Relaxed surfaces of SnInNb2V4 (P4/mmm)

Miller indices refer to the conventional cell with roughly a = 4.6 Å, c = 6.5 Å. A slab's termination, or an adsorbate's site, needn't be the most stable one. Unless it was free, the lattice is the bulk crystal's, which may come from another functional.

A (100) slab (3 In, 6 Nb, 3 Sn and 12 V atoms, net moment 0.7 μB), relaxed in r2SCAN with the first 8 atoms held:
24
Lattice="4.5629 0 0 0 6.4476 0 0 0 26.1872" pbc="T T F"
Nb 2.281 0 11.953
V 0 1.602 11.953
In 2.281 3.224 11.953
V 0 4.845 11.953
Sn 0 0 14.234
V 2.281 1.602 14.234
Nb 0 3.224 14.234
V 2.281 4.845 14.234
In 2.281 3.227 7.134
Nb 2.281 0.054 7.465
V 0 1.588 7.51
V 0 4.906 7.482
V 2.281 1.628 9.623
Nb 0 3.241 9.62
V 2.281 4.825 9.627
Sn 0 0.001 9.711
In 2.281 3.224 16.472
Nb 2.281 0 16.556
V 0 1.582 16.565
V 0 4.865 16.565
V 2.281 1.622 18.685
Nb 0 3.224 18.734
V 2.281 4.825 18.685
Sn 0 0 19.1

A (112) slab (5 In, 10 Nb, 5 Sn and 20 V atoms, net moment 2.1 μB), relaxed in r2SCAN:
40
Lattice="6.4529 0 0 0 9.122 0 0 0 23.9157" pbc="T T F"
Sn 6.449 4.553 7.107
In 6.441 0.002 7.163
Nb 3.244 4.563 7.434
V 1.654 2.3 7.502
V 4.807 2.303 7.519
V 1.645 6.817 7.48
V 4.818 6.815 7.502
Nb 3.26 9.115 7.504
V 4.85 0 9.636
Nb 0.006 2.279 9.637
V 1.589 4.552 9.62
V 4.857 4.55 9.619
Nb 0.007 6.832 9.645
V 1.59 9.12 9.639
Sn 3.218 2.276 9.721
In 3.22 6.834 9.726
V 1.595 2.266 11.948
V 4.841 2.269 11.945
Nb 3.222 4.554 11.958
In 6.448 4.554 11.958
V 1.595 6.842 11.967
V 4.841 6.839 11.97
Nb 3.22 9.115 11.958
Sn 6.443 9.115 11.958
In 3.22 2.273 14.189
Sn 3.218 6.831 14.195
Nb 0.007 2.275 14.271
V 1.589 4.555 14.295
V 4.857 4.557 14.297
Nb 0.006 6.828 14.279
V 1.59 9.109 14.277
V 4.85 9.107 14.28
V 1.645 2.29 16.436
V 4.818 2.292 16.414
V 1.654 6.807 16.414
V 4.807 6.804 16.396
Nb 3.26 9.115 16.411
Nb 3.244 4.544 16.482
Sn 6.449 4.554 16.808
In 6.441 9.105 16.753

A (103) slab (12 In, 24 Nb, 12 Sn and 48 V atoms), relaxed in r2SCAN:
96
Lattice="9.1258 0 0 0 15.1311 0 0 0 26.4459" pbc="T T F"
Sn 0.008 6.638 7.426
In 2.28 14.222 7.367
V 4.557 6.709 7.81
V 6.857 14.132 7.808
V 2.284 1.833 8.087
V 9.124 9.38 8.056
Nb 2.232 4.817 8.493
Nb 6.859 4.857 8.54
Nb 9.108 12.359 8.521
Nb 4.61 12.412 8.579
V 2.222 7.486 8.92
V 6.905 7.538 8.904
V 0.075 15.027 8.925
V 4.482 15.116 8.909
Sn 9.013 2.7 9.133
Sn 4.669 2.794 9.15
In 2.403 10.294 9.136
In 6.745 10.35 9.159
V 4.582 5.507 9.725
V 6.826 13.083 9.795
V -0.001 5.407 9.936
V 2.284 13.029 9.916
Nb 6.848 0.744 10.192
Nb 4.558 8.3 10.198
Nb 2.266 0.687 10.336
Nb 0.013 8.234 10.324
V 2.277 3.407 10.747
V 0.019 10.974 10.745
V 6.853 3.482 10.785
V 4.555 11.068 10.81
In 2.333 6.146 11.306
In 6.802 6.196 11.294
Sn 9.083 13.71 11.31
Sn 4.6 13.778 11.3
V 4.578 1.398 11.72
V 9.088 1.359 11.721
V 2.313 8.935 11.731
V 6.825 8.955 11.733
Nb 4.558 4.116 12.254
Nb 9.124 4.079 12.292
Nb 2.284 11.656 12.288
Nb 6.849 11.686 12.269
V 0.005 6.835 12.74
V 2.272 14.396 12.737
V 6.851 14.462 12.734
V 4.565 6.906 12.753
In 2.272 2.029 13.219
In 6.834 2.08 13.228
Sn 0.007 9.593 13.213
Sn 4.57 9.647 13.234
V 2.288 4.778 13.712
V 6.835 4.844 13.71
V 0.002 12.334 13.694
V 4.568 12.405 13.707
Nb 4.562 0.03 14.155
Nb 2.286 7.555 14.178
Nb 6.847 7.584 14.159
Nb 9.121 15.124 14.193
V 0.015 2.711 14.727
V 4.525 2.75 14.726
V 2.263 10.286 14.714
V 6.876 10.305 14.716
Sn 0.037 5.463 15.147
Sn 4.52 5.53 15.137
In 6.896 13.095 15.141
In 2.239 13.045 15.153
V 9.118 8.172 15.637
V 2.29 0.627 15.662
V 6.839 0.703 15.7
V 4.582 8.266 15.702
Nb 6.829 3.422 16.111
Nb 4.576 11.006 16.123
Nb 9.12 10.941 16.249
Nb 2.285 3.365 16.255
V 6.847 6.212 16.531
V 4.562 13.833 16.51
V 2.264 6.157 16.652
V 0.019 13.733 16.722
Sn 0.106 1.315 17.297
Sn 4.45 1.41 17.314
In 2.182 8.89 17.288
In 6.966 8.947 17.31
V 9.045 4.124 17.537
V 4.638 4.214 17.522
V 2.342 11.702 17.543
V 6.785 11.755 17.526
Nb 0.047 6.828 17.868
Nb 4.545 6.881 17.926
Nb 2.296 14.384 17.907
Nb 6.795 14.424 17.953
V 6.847 2.276 18.36
V 4.561 9.86 18.391
V 2.294 5.109 18.639
V 9.119 12.531 18.637
Sn 4.571 12.602 19.021
In 6.843 5.018 19.079

A (211) slab (12 In, 24 Nb, 12 Sn and 48 V atoms), relaxed in r2SCAN:
96
Lattice="9.122 0 0 4.5499 15.1283 0 0 0 26.4529" pbc="T T F"
In 6.845 7.343 7.353
Sn 4.544 14.877 7.427
V 2.255 7.274 7.8
V 9.111 14.916 7.816
V 9.099 2.505 8.065
V 6.851 10.08 8.07
Nb 9.138 5.491 8.518
Nb 6.848 13.067 8.489
Nb 4.485 5.528 8.56
Nb 11.351 13.084 8.55
V 2.207 0.616 8.92
V 6.912 0.65 8.903
V 4.64 8.187 8.895
V 9.032 8.197 8.9
Sn 6.716 3.426 9.136
In 4.432 10.976 9.146
In 2.367 3.449 9.166
Sn 9.214 11.023 9.185
V 2.293 6.193 9.776
V 9.121 13.759 9.762
V 6.829 6.145 9.905
V 4.55 13.693 9.966
Nb 4.564 1.433 10.201
Nb 11.393 8.993 10.182
Nb 9.126 1.36 10.325
Nb 6.835 8.941 10.33
V 9.096 4.098 10.737
V 6.813 11.68 10.722
V 4.568 4.18 10.796
V 11.403 11.742 10.797
In 9.154 6.847 11.303
Sn 4.513 6.885 11.295
Sn 6.884 14.407 11.297
In 11.346 14.458 11.309
V 2.308 2.055 11.731
V 6.829 2.092 11.73
V 4.511 9.632 11.741
V 9.148 9.631 11.728
Nb 2.275 4.806 12.272
Nb 6.842 4.789 12.279
Nb 4.55 12.35 12.29
Nb 9.105 12.367 12.259
V 4.544 0.021 12.749
V 6.829 7.531 12.74
V 11.397 7.603 12.736
V 4.573 15.103 12.729
Sn 9.138 2.728 13.211
In 4.557 2.771 13.241
In 6.839 10.299 13.207
Sn 11.38 10.342 13.236
V 4.567 5.539 13.708
V 9.12 5.466 13.712
V 6.852 13.049 13.698
V 11.373 13.096 13.719
Nb 2.291 0.703 14.188
Nb 6.845 0.72 14.157
Nb 4.554 8.281 14.169
Nb 9.121 8.264 14.176
V 2.248 3.439 14.719
V 6.885 3.438 14.707
V 4.567 10.978 14.718
V 9.088 11.015 14.717
In 2.242 6.223 15.145
In 4.6 13.741 15.139
Sn 6.882 6.186 15.153
Sn 9.062 13.792 15.151
V 9.115 1.328 15.651
V 4.583 1.39 15.725
V 6.828 8.89 15.652
V 11.422 8.972 15.71
Nb 4.561 4.129 16.118
Nb 11.392 11.71 16.122
Nb 6.831 11.637 16.247
Nb 9.124 4.077 16.266
V 4.566 6.925 16.544
V 11.396 14.505 16.481
V 9.103 6.877 16.672
V 6.825 14.44 16.686
Sn 2.182 2.047 17.263
In 6.963 2.094 17.301
Sn 4.68 9.644 17.312
In 9.028 9.621 17.282
V 2.364 4.873 17.548
V 4.484 12.421 17.544
V 9.189 12.455 17.527
V 6.756 4.883 17.553
Nb 6.91 7.542 17.887
Nb 11.381 7.579 17.93
Nb 4.595 15.114 17.898
Nb 4.548 0.004 17.959
V 4.545 2.99 18.378
V 11.419 10.565 18.382
V 9.141 5.796 18.649
V 6.834 13.282 18.631
Sn 11.401 13.322 19.021
In 4.551 5.726 19.097

A (113) slab (12 In, 24 Nb, 12 Sn and 48 V atoms, net moment 1.9 μB), relaxed in r2SCAN:
96
Lattice="6.4529 0 0 0 23.2604 0 0 0 25.5122" pbc="T T F"
Sn 0 23.213 7.364
Nb 3.22 23.192 7.636
V 1.648 2.178 7.977
V 4.802 2.175 7.976
In 6.45 4.511 8.034
V 1.683 13.762 8.007
V 4.828 13.819 8.02
In 3.239 16.167 8.047
Nb 3.226 4.445 8.382
Nb 6.434 16.019 8.403
V 1.647 6.715 8.833
V 4.801 6.717 8.833
V 1.531 18.34 8.797
V 4.921 18.353 8.796
Sn 6.448 9.01 8.859
Sn 3.223 20.575 8.948
Nb 0.002 20.716 9.05
Nb 3.218 8.947 9.179
V 1.645 11.185 9.633
V 4.788 11.205 9.616
V 1.637 22.801 9.669
V 4.816 22.802 9.668
Nb -0.001 1.788 10.104
Nb 3.203 13.406 10.111
In 3.226 1.784 10.181
In 0.009 13.398 10.166
V 1.592 4.039 10.481
V 4.861 4.039 10.481
V 1.635 15.675 10.485
V 4.834 15.673 10.48
Nb 6.451 6.28 10.911
Nb 3.227 17.906 10.893
Sn 3.227 6.263 10.995
Sn 0.001 17.895 10.991
V 1.588 8.513 11.328
V 4.864 8.512 11.328
V 1.638 20.142 11.326
V 4.814 20.14 11.323
Nb 6.449 10.723 11.831
In 3.228 10.712 11.902
In 6.452 22.346 11.894
Nb 3.227 22.356 11.906
V 1.59 1.329 12.355
V 4.864 1.331 12.356
V 1.633 12.964 12.354
V 4.829 12.964 12.352
Nb 0.002 15.201 12.75
Sn 0.004 3.575 12.756
Nb 3.229 3.579 12.762
Sn 3.231 15.205 12.756
V 1.603 5.815 13.16
V 4.859 5.815 13.158
V 1.638 17.448 13.157
V 4.816 17.45 13.157
In 0.001 8.067 13.61
Nb 0 19.683 13.606
In 3.226 19.694 13.618
Nb 3.222 8.056 13.681
V 1.637 10.267 14.184
V 4.814 10.266 14.184
V 1.587 21.9 14.189
V 4.865 21.897 14.186
Sn 3.228 0.884 14.521
Sn 0 12.517 14.518
Nb 0 0.874 14.619
Nb 3.225 12.499 14.602
V 1.608 3.106 15.032
V 4.862 3.104 15.027
V 1.634 14.741 15.031
V 4.819 14.74 15.031
In 3.235 5.381 15.346
In 0 16.995 15.332
Nb 6.43 5.373 15.401
Nb 3.226 16.991 15.408
V 1.59 19.238 15.844
V 4.863 19.238 15.843
V 1.561 7.575 15.896
V 4.871 7.594 15.88
Nb 6.444 9.833 16.333
Nb 3.229 21.323 16.462
Sn 6.45 21.464 16.564
V 1.694 0.426 16.716
V 4.758 0.44 16.715
Sn 3.221 9.769 16.653
V 1.574 12.062 16.679
V 4.874 12.064 16.679
Nb 3.208 2.76 17.109
Nb 6.452 14.334 17.13
In 0.013 2.612 17.465
V 1.602 4.96 17.492
V 4.909 5.017 17.505
In 3.223 14.268 17.479
V 1.575 16.605 17.536
V 4.874 16.602 17.536
Nb 6.446 18.847 17.876
Sn 3.227 18.827 18.148
